Relaxed structures from a DFT study of an N vacancy near the interface of Si3N4 on Si(111)

They can include metastable forms and reference structures, such as a clean host or a free molecule. Learned potentials proposed many of the starting structures, and made any amorphous part.

A periodic cell (H25N82Si172, net moment 1 μB), relaxed in r2SCAN:
279
Lattice="11.5491 0 0 0 13.3358 0 -0.9832 0.6514 26.3475" pbc="T T T"
Si 7.504 6.468 0.444
Si 1.679 3.317 0.476
Si 11.229 6.687 0.465
Si 3.695 6.963 0.578
Si 1.804 10.182 0.636
Si 3.621 0.125 0.711
Si 11.314 0.247 0.668
Si 5.34 3.595 0.736
Si 5.719 10.186 0.724
Si 9.479 3.332 0.89
Si 9.341 10.217 0.937
Si 1.729 5.662 1.134
Si 7.633 0.213 1.207
Si 11.355 8.996 1.273
Si 7.508 8.819 1.375
Si 3.562 2.325 1.539
Si 9.412 5.62 1.535
Si 5.509 5.763 1.52
Si 3.705 9.119 1.478
Si 1.677 12.386 1.468
Si 5.598 12.398 1.531
Si 7.358 2.512 1.601
Si 11.406 2.343 1.677
Si 9.54 12.38 1.828
Si 1.732 5.681 3.632
Si 11.368 9.011 3.718
Si 7.484 8.968 3.78
Si 3.667 9.07 3.828
Si 1.689 12.4 3.85
Si 3.609 2.372 3.89
Si 7.458 2.443 3.94
Si 9.412 5.689 3.888
Si 5.565 5.756 3.882
Si 5.554 12.417 3.875
Si 11.359 2.362 3.995
Si 9.491 12.378 4.105
Si 1.735 7.893 4.521
Si -0.172 4.615 4.61
Si 3.622 4.611 4.602
Si 9.441 7.933 4.587
Si 7.477 11.234 4.586
Si 3.631 11.286 4.601
Si 1.724 1.253 4.729
Si 5.55 1.295 4.683
Si 9.387 1.301 4.736
Si 7.474 4.64 4.707
Si 5.559 7.958 4.67
Si -0.148 11.202 4.686
Si 1.725 7.906 6.92
Si 3.627 11.29 6.946
Si 5.549 1.305 7.039
Si -0.22 4.61 6.983
Si 3.622 4.604 6.998
Si 7.478 4.633 7.05
Si 9.407 7.937 6.96
Si 5.543 7.961 7.024
Si -0.19 11.271 7.025
Si 7.447 11.278 6.962
Si 1.711 1.279 7.075
Si 9.373 1.291 7.083
Si -0.208 6.825 7.734
Si 1.733 10.142 7.707
Si 9.385 10.172 7.691
Si 1.683 3.519 7.825
Si 5.563 3.528 7.846
Si 9.394 3.509 7.841
Si 3.634 6.808 7.795
Si 7.466 6.853 7.791
Si 5.528 10.191 7.788
Si -0.229 13.519 7.824
Si 3.645 13.484 7.781
Si 7.435 13.494 7.839
Si 1.709 10.184 10.033
Si 9.36 10.184 10.019
Si -0.222 6.825 10.086
Si 7.431 6.845 10.145
Si 3.64 13.481 10.116
Si 1.65 3.536 10.205
Si 5.577 3.54 10.241
Si 9.359 3.493 10.219
Si 3.644 6.793 10.174
Si 5.504 10.2 10.154
Si 7.405 13.496 10.233
Si -0.243 13.564 10.194
Si -0.241 9.085 10.693
Si 3.613 2.381 10.803
Si 3.572 9.032 10.846
Si 7.45 9.08 10.84
Si 9.379 12.382 10.847
Si 9.37 5.746 10.866
Si 1.701 12.404 10.856
Si 1.689 5.768 10.998
Si 7.452 2.365 11.126
Si -0.276 2.456 11.104
Si 5.568 5.749 11.136
Si 5.478 12.375 11.096
Si -0.296 9.103 12.98
Si 3.566 2.396 13.095
Si 9.362 5.818 13.191
Si 3.462 9.069 13.166
Si 7.38 9.111 13.164
Si 9.352 12.37 13.166
Si 1.644 12.471 13.192
Si 1.758 5.829 13.391
Si 5.375 12.344 13.536
Si 7.443 2.34 13.595
Si -0.329 2.579 13.55
Si 5.604 5.787 13.613
Si 9.346 8.062 13.855
Si -0.242 11.28 13.86
Si 1.633 1.381 14.007
Si 7.431 11.285 14.012
Si 3.634 4.522 14.074
Si 1.5 8.086 14.067
Si 5.418 8.172 14.079
Si -0.259 5.039 14.22
Si 3.346 11.156 14.172
Si 9.475 1.083 14.271
Si 5.283 1.26 14.265
Si 7.657 4.664 14.356
H 7.637 11.117 15.483
N 9.648 8.206 15.58
N 0.044 11.242 15.613
N 1.901 1.469 15.726
H 7.205 2.068 15.747
N 3.485 3.913 15.678
N 5.375 8.905 15.664
N 0.991 8.452 15.792
N 2.918 10.524 15.82
N -0.537 5.847 15.866
H 9.358 9.109 15.946
N 9.721 13.622 15.866
N 4.737 1.303 15.998
N 8.178 4.705 16.062
H 6.202 8.706 16.224
Si 3.281 2.274 16.282
Si -0.454 7.611 16.304
Si 1.248 10.14 16.305
H 1.482 0.786 16.362
Si 10.833 12.409 16.636
Si 9.776 4.959 16.722
Si 4.221 9.692 16.692
N 7.225 2.139 16.767
H -0.232 3.087 16.787
N 10.42 3.396 17.14
Si 7.153 3.842 17.241
Si 8.622 13.399 17.189
Si 5.878 1.161 17.273
Si 4.032 4.389 17.253
N 6.91 13.005 17.345
N 5.659 4.482 17.475
H 3.2 7.657 17.459
H 8.131 7.791 17.507
H 3.353 12.284 17.455
H 2.038 5.463 17.614
N 9.532 11.916 17.645
N 0.499 13.08 17.699
N 3.568 8.548 17.775
N 5.029 10.673 17.826
N 3.208 2.892 17.873
N 2.965 5.546 18.02
N 10.786 8.147 18.035
N 0.898 10.423 18.003
H 0.197 0.591 18.171
N 9.564 5.781 18.23
Si 6.417 11.528 18.152
Si 9.23 7.416 18.388
N 3.078 12.285 18.431
N 9.277 1.004 18.506
Si 9.677 2.667 18.469
N 7.695 10.374 18.533
N 8.163 3.536 18.677
Si 1.432 11.98 18.672
N 5.143 1.516 18.917
H 10.252 5.479 18.915
Si 0.021 9.343 19.021
Si 9.131 11.164 19.089
N 6.056 8.085 19.335
Si 4.374 8.446 19.268
Si 3.774 2.581 19.407
H 7.258 0.973 19.548
Si 4.201 11.419 19.483
H 0.079 3.307 19.673
Si 3.058 5.622 19.73
Si 7.239 9.235 19.656
N 5.786 12.159 19.665
N -0.674 2.643 19.813
Si 8.679 0.514 19.984
N 8.413 7.785 19.97
N 10.24 10.137 19.974
Si 5.883 13.793 19.999
N 3.664 7.168 20.116
H 1.982 1.236 20.192
Si 7.732 4.189 20.154
N 4.009 4.185 20.284
N 6.562 5.418 20.254
N 4.081 9.806 20.294
N 8.464 12.243 20.328
Si 6.778 7.017 20.446
N 1.091 9.006 20.354
N 1.355 11.988 20.413
N 2.624 1.932 20.562
N 1.527 6.111 20.587
Si 2.163 7.725 20.815
H 9.007 7.908 20.798
N 9.228 4.416 20.963
N 8.863 1.605 21.238
Si 9.986 2.877 21.246
N 6.698 3.252 21.196
Si 5.456 4.446 21.218
N 7.072 9.873 21.207
Si 1.241 10.524 21.35
Si 2.955 12.291 21.333
N 6.103 0.8 21.638
Si 7.587 11.453 21.706
Si 10.123 10.077 21.757
Si 7.339 1.936 22.015
Si 3.698 9.621 22.017
Si 2.172 2.556 22.117
N 1.074 3.916 22.068
Si 0.945 5.59 22.091
N 6.554 7.314 22.144
N 2.625 10.876 22.295
N 2.71 8.248 22.358
Si 9.534 5.024 22.478
N 0.032 10.488 22.498
N -0.673 6.071 22.598
Si 6.506 8.929 22.557
N 8.985 11.092 22.579
N 3.53 13.321 22.624
N 9.597 8.622 22.733
Si 5.269 13.22 22.803
N 5.24 5.012 22.875
N 6.34 11.904 22.915
N 0.916 1.722 23.122
N 10.149 3.346 23.065
N 4.993 9.512 23.087
N 3.497 2.718 23.251
N 8.188 5.478 23.31
H 2.801 5.673 23.34
Si 6.56 6.079 23.385
Si 0.313 3.345 23.478
N 1.852 6.014 23.484
N 7.819 1.911 23.642
Si 10.553 7.453 23.644
Si 2.044 7.684 23.839
Si 8.85 9.845 23.777
Si 3.455 1.089 23.978
Si 5.863 10.644 24.049
Si 4.5 3.908 24.053
N 0.446 8.27 24.11
N 7.216 9.523 24.06
Si 0.139 9.993 24.154
N 5.133 0.717 24.304
Si 9.243 2.532 24.488
Si 6.48 1.676 24.72
Si 0.716 1.537 24.843
N 5.79 3.181 24.928
N 10.114 10.14 24.877
H 1.974 11.254 24.916
Si 8.485 5.678 25.008
H 3.954 8.263 25.009
N 0.689 3.339 25.139
N 6.835 6.381 25.137
N 9.77 6.875 25.12
N 10.45 1.323 25.224
H 6.457 3.898 25.194
N 3.032 7.887 25.207
N 1.08 10.895 25.231
N 2.283 0.867 25.285
H 10.033 11.049 25.314
H 5.004 12.282 25.282
N 3.862 4.671 25.422
H 3.072 5.301 25.385
N 5.041 11.264 25.375
N 8.795 3.971 25.465
H 7.819 13.452 25.624
H 8.134 11.287 25.855
N 7.356 0.96 25.954

A periodic cell (H25N82Si172, charge -1), relaxed in r2SCAN:
279
Lattice="11.5491 0 0 0 13.3358 0 -0.9832 0.6514 26.3475" pbc="T T T"
Si 1.673 3.354 0.468
Si 7.508 6.487 0.452
Si 11.231 6.686 0.469
Si 3.701 6.975 0.601
Si 1.824 10.197 0.628
Si 3.55 0.169 0.731
Si 11.243 0.283 0.69
Si 5.352 3.63 0.74
Si 5.756 10.222 0.744
Si 9.459 3.354 0.894
Si 9.364 10.231 0.92
Si 7.562 0.21 1.177
Si 1.729 5.681 1.153
Si 11.369 9.007 1.238
Si 7.529 8.839 1.391
Si 3.557 2.369 1.539
Si 3.725 9.142 1.472
Si 1.618 12.402 1.469
Si 5.527 12.424 1.547
Si 7.349 2.514 1.594
Si 9.409 5.638 1.554
Si 5.516 5.787 1.556
Si 11.395 2.382 1.686
Si 9.481 12.404 1.815
Si 1.725 5.697 3.64
Si 11.367 9.024 3.698
Si 7.49 8.983 3.787
Si 3.671 9.08 3.822
Si 1.662 12.405 3.847
Si 3.598 2.393 3.885
Si 7.448 2.447 3.932
Si 9.404 5.705 3.898
Si 5.563 5.769 3.906
Si 5.526 12.427 3.882
Si 11.344 2.38 3.996
Si 9.465 12.393 4.089
Si 1.729 7.913 4.522
Si 3.609 4.625 4.616
Si 11.366 4.63 4.623
Si 9.443 7.948 4.595
Si 3.606 11.295 4.61
Si 7.455 11.253 4.594
Si 1.709 1.265 4.725
Si 5.532 1.308 4.684
Si 9.371 1.312 4.741
Si 7.468 4.645 4.717
Si 5.559 7.975 4.683
Si 11.369 11.213 4.685
Si 1.715 7.918 6.916
Si 5.533 1.302 7.031
Si -0.232 4.615 6.988
Si 3.607 4.608 7.002
Si 9.402 7.946 6.96
Si 5.536 7.972 7.031
Si -0.22 11.277 7.022
Si 3.609 11.291 6.952
Si 7.429 11.284 6.963
Si 1.697 1.281 7.07
Si 9.357 1.295 7.085
Si 7.47 4.636 7.056
Si -0.218 6.831 7.735
Si 1.703 10.154 7.707
Si 9.36 10.176 7.708
Si 1.667 3.519 7.83
Si 5.55 3.522 7.837
Si 3.621 6.815 7.789
Si 7.46 6.863 7.792
Si 5.515 10.2 7.801
Si -0.246 13.525 7.827
Si 3.628 13.486 7.787
Si 7.418 13.5 7.846
Si 9.383 3.511 7.851
Si 1.68 10.191 10.025
Si 9.328 10.178 10.036
Si -0.232 6.824 10.079
Si 7.428 6.854 10.14
Si 3.63 13.475 10.119
Si 1.636 3.529 10.205
Si 5.568 3.517 10.216
Si 9.35 3.491 10.225
Si 3.63 6.794 10.156
Si 5.494 10.204 10.162
Si 7.388 13.493 10.236
Si -0.259 13.565 10.193
Si -0.265 9.081 10.691
Si 3.601 2.375 10.8
Si 3.55 9.039 10.808
Si 9.361 12.382 10.847
Si 9.362 5.748 10.865
Si 7.422 9.077 10.892
Si 1.683 12.411 10.86
Si 1.676 5.764 10.986
Si 7.444 2.36 11.131
Si -0.288 2.451 11.118
Si 5.562 5.725 11.073
Si 5.464 12.376 11.118
Si -0.312 9.081 12.973
Si 3.567 2.382 13.089
Si 3.447 9.055 13.109
Si 9.367 5.814 13.185
Si 7.335 9.084 13.231
Si 9.331 12.354 13.16
Si 1.627 12.474 13.194
Si 1.751 5.814 13.369
Si 5.615 5.72 13.501
Si 7.446 2.318 13.6
Si -0.335 2.566 13.565
Si 5.359 12.328 13.562
Si -0.26 11.262 13.83
Si 9.33 8.052 13.871
Si 1.641 1.389 14.024
Si 3.638 4.521 14.031
Si 5.345 8.031 14.007
Si 1.496 8.062 14.04
Si 7.419 11.275 14.033
Si 3.322 11.133 14.145
Si -0.26 5.026 14.22
Si 9.475 1.058 14.284
Si 5.283 1.251 14.272
Si 7.667 4.65 14.334
H 7.674 11.143 15.493
N 3.524 3.972 15.646
N 9.65 8.18 15.585
N 0.014 11.19 15.564
N 1.932 1.525 15.728
H 7.159 2.189 15.733
N 4.992 8.336 15.655
N 2.875 10.458 15.733
N 0.986 8.397 15.751
N -0.535 5.828 15.851
N 9.736 13.593 15.86
N 4.755 1.331 15.985
N 8.171 4.749 16.029
H 9.319 9.058 15.977
Si 1.232 10.086 16.248
Si 3.323 2.336 16.271
Si -0.451 7.586 16.315
H 5.481 7.743 16.322
H 1.54 0.816 16.366
Si 4.253 9.647 16.564
Si 10.866 12.374 16.616
N 7.18 2.257 16.749
Si 9.761 4.97 16.71
H -0.238 3.122 16.819
N 10.384 3.402 17.117
N 5.303 10.798 17.052
Si 7.133 3.93 17.243
Si 4.051 4.487 17.232
Si 8.674 13.373 17.213
Si 5.909 1.209 17.272
N 5.675 4.662 17.445
N 6.966 13.085 17.357
H 8.132 7.865 17.521
H 2.055 5.586 17.614
H 3.223 7.839 17.595
H 3.584 12.018 17.574
N 0.593 13.045 17.58
N 9.583 11.914 17.675
N 3.282 2.985 17.837
N 3.608 8.742 17.869
N 0.874 10.356 17.915
N 2.988 5.644 18.01
N 10.807 8.116 18.04
Si 6.374 11.54 17.991
H 0.28 0.516 18.116
N 9.524 5.802 18.203
Si 9.223 7.444 18.393
N 9.288 1.023 18.503
Si 9.655 2.694 18.47
N 3.106 12.082 18.467
N 7.678 10.436 18.567
Si 1.42 11.886 18.62
N 8.139 3.576 18.679
N 5.159 1.559 18.905
H 10.159 5.463 18.921
Si 0.058 9.331 19.025
Si 9.148 11.158 19.118
Si 3.774 2.652 19.397
N 6.039 8.19 19.407
Si 4.363 8.58 19.367
H 7.282 0.93 19.517
N 5.671 12.151 19.506
H 0.136 3.229 19.664
Si 3.083 5.696 19.729
Si 7.262 9.307 19.702
N -0.705 2.682 19.799
Si 4.035 11.644 19.832
Si 5.893 13.767 19.936
Si 8.709 0.531 19.994
N 8.399 7.802 19.982
N 10.227 10.061 19.966
N 3.669 7.252 20.144
H 2.27 1.069 20.162
Si 7.718 4.21 20.171
N 4.027 4.258 20.254
N 6.566 5.46 20.299
N 1.108 11.923 20.252
N 2.57 2.007 20.435
N 1.142 9.033 20.359
N 4.092 9.942 20.408
N 8.533 12.26 20.379
Si 6.759 7.068 20.466
N 1.566 6.135 20.612
H 9.007 7.901 20.803
Si 2.169 7.766 20.867
N 9.216 4.45 20.967
N 8.857 1.648 21.232
N 6.662 3.256 21.191
Si 5.441 4.473 21.228
Si 10.005 2.913 21.256
N 7.133 9.94 21.265
Si 1.315 10.678 21.31
N 6.142 0.718 21.595
Si 10.254 9.99 21.742
Si 7.788 11.465 21.802
Si 3.369 12.486 21.877
Si 7.313 1.927 21.987
N 1.027 3.827 22.036
Si 2.123 2.205 22.146
Si 0.988 5.502 22.075
Si 3.722 9.715 22.133
N 6.515 7.366 22.167
N 2.751 8.317 22.415
N 2.664 11.001 22.405
Si 9.522 5.041 22.487
N 0.155 10.397 22.502
N -0.627 6.016 22.639
Si 6.537 8.981 22.585
N 9.174 11.019 22.6
N 2.748 13.879 22.573
N 9.685 8.548 22.735
Si 5.403 13.006 22.749
N 5.241 5.026 22.901
N 10.066 3.392 23.099
N 6.714 11.968 23.119
N 0.659 1.74 23.192
N 5.07 9.643 23.154
N 3.387 2.814 23.343
N 8.177 5.54 23.306
H 2.877 5.654 23.257
N 1.929 5.983 23.439
Si 6.541 6.116 23.389
Si 0.258 3.379 23.474
N 7.744 1.924 23.636
Si 10.617 7.394 23.664
Si 2.091 7.64 23.845
Si 8.959 9.769 23.771
Si 3.384 1.185 24.005
Si 4.448 3.938 24.071
N 7.321 9.478 24.093
Si 6.054 10.691 24.127
N 5.029 0.635 24.173
N 0.499 8.204 24.174
Si 0.221 9.94 24.151
Si 9.168 2.563 24.475
Si 6.37 1.601 24.654
Si 0.611 1.58 24.876
N 10.196 10.08 24.909
H 1.984 11.304 24.903
N 5.677 3.096 24.957
Si 8.462 5.697 24.995
H 3.981 8.254 25.047
N 9.78 6.855 25.143
N 0.615 3.391 25.165
H 6.382 3.773 25.236
N 6.829 6.414 25.157
N 3.075 7.833 25.232
N 1.136 10.866 25.24
H 10.104 11.035 25.239
N 2.212 0.936 25.344
N 10.343 1.371 25.285
H 5.05 12.308 25.281
H 3.354 5.605 25.399
N 5.191 11.306 25.439
N 8.721 3.995 25.474
N 3.945 4.788 25.456
H 7.699 13.375 25.595
H 8.184 11.285 25.837
N 7.211 0.873 25.908

A periodic cell (H25N82Si172, charge -1), relaxed in r2SCAN:
279
Lattice="11.5491 0 0 0 13.3358 0 -0.9832 0.6514 26.3475" pbc="T T T"
Si 1.643 3.372 0.441
Si 7.485 6.512 0.427
Si 11.218 6.71 0.479
Si 3.624 0.124 0.583
Si 11.228 0.377 0.624
Si 3.678 6.991 0.587
Si 1.813 10.184 0.635
Si 5.319 3.592 0.69
Si 5.727 10.229 0.717
Si 9.443 3.387 0.907
Si 9.356 10.271 0.927
Si 7.585 0.201 1.184
Si 1.718 5.689 1.17
Si 11.347 9.02 1.259
Si 1.606 12.45 1.304
Si 7.518 8.867 1.361
Si 3.526 2.327 1.46
Si 5.492 5.766 1.49
Si 3.718 9.146 1.487
Si 5.552 12.425 1.54
Si 7.331 2.513 1.592
Si 9.383 5.664 1.551
Si 11.389 2.422 1.689
Si 9.524 12.445 1.825
Si 1.718 5.721 3.642
Si 11.362 9.038 3.71
Si 1.675 12.43 3.728
Si 3.6 2.375 3.824
Si 7.479 8.997 3.77
Si 3.668 9.096 3.832
Si 7.445 2.456 3.928
Si 9.393 5.725 3.895
Si 5.554 5.766 3.857
Si 5.534 12.432 3.875
Si 11.339 2.399 3.992
Si 9.464 12.403 4.093
Si 1.727 7.927 4.534
Si 3.606 4.614 4.576
Si 11.359 4.648 4.621
Si 9.43 7.964 4.594
Si -0.153 11.245 4.648
Si 3.593 11.322 4.583
Si 7.457 11.262 4.595
Si 1.709 1.266 4.686
Si 5.529 1.318 4.676
Si 9.372 1.325 4.741
Si 7.457 4.656 4.704
Si 5.554 7.97 4.663
Si 1.717 7.932 6.926
Si 3.607 11.311 6.93
Si 1.7 1.289 7.04
Si 5.534 1.319 7.031
Si -0.235 4.634 6.987
Si 3.61 4.612 6.977
Si 7.465 4.649 7.046
Si 5.536 7.973 7.017
Si 9.399 7.96 6.963
Si -0.195 11.294 6.995
Si 7.43 11.293 6.964
Si 9.359 1.307 7.084
Si -0.219 6.847 7.745
Si 1.717 10.167 7.712
Si 9.379 10.199 7.686
Si -0.238 0.201 7.818
Si 1.669 3.528 7.813
Si 5.548 3.542 7.847
Si 9.38 3.525 7.847
Si 3.625 6.818 7.789
Si 7.456 6.868 7.794
Si 5.507 10.207 7.782
Si 3.628 13.501 7.78
Si 7.42 13.511 7.844
Si 1.7 10.198 10.035
Si 9.355 10.201 10.013
Si -0.229 6.838 10.093
Si 7.425 6.855 10.146
Si 5.492 10.208 10.148
Si 3.631 13.491 10.114
Si 1.641 3.542 10.195
Si 5.568 3.549 10.24
Si 9.35 3.504 10.222
Si 3.637 6.799 10.17
Si 7.396 13.506 10.236
Si -0.249 13.575 10.19
Si -0.251 9.099 10.698
Si 3.603 2.391 10.807
Si 3.562 9.039 10.844
Si 7.444 9.094 10.836
Si 9.362 5.757 10.877
Si 1.693 12.416 10.864
Si 9.372 12.395 10.853
Si 1.681 5.773 10.999
Si 7.444 2.376 11.134
Si -0.284 2.465 11.108
Si 5.562 5.757 11.139
Si 5.467 12.383 11.097
Si -0.298 9.106 12.983
Si 3.566 2.4 13.098
Si 9.361 5.819 13.201
Si 3.459 9.065 13.162
Si 7.379 9.113 13.16
Si 9.352 12.371 13.172
Si 1.644 12.472 13.199
Si 1.756 5.825 13.392
Si 5.371 12.344 13.536
Si 7.446 2.342 13.603
Si -0.328 2.579 13.558
Si 5.61 5.782 13.616
Si 9.346 8.064 13.858
Si -0.24 11.279 13.866
Si 1.636 1.382 14.016
Si 7.428 11.284 14.012
Si 3.637 4.523 14.08
Si 1.497 8.082 14.065
Si 5.417 8.161 14.066
Si -0.26 5.037 14.229
Si 3.346 11.148 14.176
Si 9.48 1.08 14.283
Si 5.289 1.262 14.262
Si 7.668 4.661 14.378
H 7.632 11.112 15.481
N 9.651 8.203 15.578
N 0.051 11.234 15.612
N 1.913 1.468 15.729
N 3.495 3.915 15.679
N 5.374 8.876 15.652
H 7.231 2.067 15.755
N 0.989 8.44 15.784
N 2.921 10.5 15.812
N -0.533 5.837 15.871
N 9.731 13.617 15.868
N 4.751 1.303 15.985
H 9.351 9.096 15.959
N 8.201 4.69 16.074
H 6.194 8.663 16.218
Si 3.296 2.274 16.282
Si -0.454 7.602 16.31
Si 1.252 10.124 16.305
H 1.485 0.795 16.374
Si 10.841 12.4 16.641
Si 9.798 4.938 16.748
Si 4.228 9.667 16.688
N 7.24 2.13 16.774
H -0.195 3.082 16.826
N 10.448 3.38 17.165
Si 8.635 13.396 17.2
Si 5.89 1.15 17.267
Si 7.173 3.83 17.262
Si 4.046 4.385 17.263
N 6.923 12.993 17.325
H 3.359 12.25 17.426
N 5.677 4.479 17.459
H 3.199 7.635 17.464
H 8.15 7.751 17.506
H 2.039 5.418 17.627
N 9.541 11.905 17.643
N 0.511 13.068 17.695
N 3.578 8.525 17.771
N 5.048 10.654 17.794
N 3.233 2.884 17.867
N 2.963 5.527 18.032
N 10.793 8.133 18.03
N 0.904 10.4 17.997
Si 6.429 11.51 18.132
H 0.187 0.556 18.194
N 9.591 5.764 18.25
Si 9.242 7.396 18.404
N 3.088 12.253 18.402
N 9.302 0.99 18.517
Si 9.707 2.655 18.507
N 7.709 10.355 18.522
N 8.19 3.529 18.688
Si 1.445 11.956 18.663
N 5.156 1.5 18.897
H 10.246 5.445 18.958
Si 0.036 9.319 19.027
Si 9.144 11.146 19.089
N 6.061 8.068 19.33
Si 4.372 8.417 19.275
Si 3.789 2.572 19.407
H 7.29 0.956 19.499
Si 4.21 11.404 19.475
N 5.795 12.146 19.631
H 0.102 3.27 19.731
Si 7.241 9.225 19.651
Si 3.054 5.586 19.753
N -0.664 2.617 19.851
Si 8.696 0.505 19.999
N 8.424 7.778 19.969
N 10.259 10.12 19.971
Si 5.923 13.778 19.961
N 3.651 7.141 20.115
H 1.972 1.256 20.159
Si 7.765 4.175 20.177
N 4.04 4.171 20.268
N 6.594 5.409 20.258
N 4.104 9.786 20.285
N 8.478 12.227 20.318
Si 6.79 7.008 20.447
N 1.107 8.962 20.351
N 1.365 11.953 20.396
N 2.611 1.953 20.53
N 1.55 6.026 20.66
H 9.011 7.903 20.803
Si 2.156 7.665 20.851
N 9.247 4.38 21.007
N 6.695 3.227 21.157
Si 5.478 4.432 21.212
N 7.098 9.864 21.201
N 8.867 1.584 21.259
Si 10.017 2.843 21.316
Si 1.269 10.489 21.345
Si 2.976 12.267 21.291
N 6.16 0.764 21.587
Si 7.622 11.439 21.707
Si 10.152 10.054 21.762
Si 7.335 1.939 22.016
Si 3.721 9.607 22.014
Si 2.152 2.536 22.11
N 6.551 7.321 22.133
N 0.995 3.807 22.187
Si 0.952 5.482 22.183
N 2.654 10.871 22.279
N 2.724 8.245 22.364
Si 9.573 4.976 22.532
N 0.069 10.449 22.499
N 3.578 13.333 22.51
N -0.654 6.044 22.636
Si 6.529 8.932 22.56
N 9.023 11.084 22.573
N 9.615 8.614 22.74
Si 5.307 13.198 22.735
N 5.27 4.999 22.87
N 6.367 11.883 22.887
N 1.023 1.568 23.106
N 10.144 3.285 23.112
N 5.015 9.511 23.09
N 3.528 2.737 23.187
N 8.209 5.521 23.3
H 2.894 5.717 23.268
Si 6.566 6.088 23.371
N 1.937 5.995 23.479
N 7.725 2.025 23.641
Si 10.561 7.427 23.648
Si 0.316 3.108 23.683
Si 2.064 7.656 23.845
Si 8.884 9.848 23.786
Si 3.531 1.113 23.877
Si 4.488 3.912 24.047
Si 5.886 10.654 24.047
N 0.459 8.224 24.107
N 7.244 9.535 24.058
N 5.159 0.714 24.191
Si 0.18 9.944 24.157
Si 9.126 2.641 24.523
Si 0.867 13.749 24.462
Si 6.439 1.66 24.71
N 10.16 10.165 24.878
N 5.712 3.156 24.998
Si 8.451 5.755 24.997
H 3.972 8.232 25.025
H 2.137 10.966 24.979
N 6.81 6.456 25.111
N 9.744 6.93 25.138
N 2.49 0.745 25.174
N 0.55 3.704 25.165
H 6.42 3.85 25.232
N 3.029 7.916 25.221
H 10.096 11.11 25.244
H 2.953 5.211 25.335
N 1.193 10.727 25.256
H 5.035 12.305 25.262
N 9.926 1.446 25.353
N 3.824 4.698 25.39
N 5.048 11.285 25.362
N 8.669 4.093 25.486
H 8.139 13.909 25.73
H 8.168 11.31 25.844
N 7.157 0.771 25.906
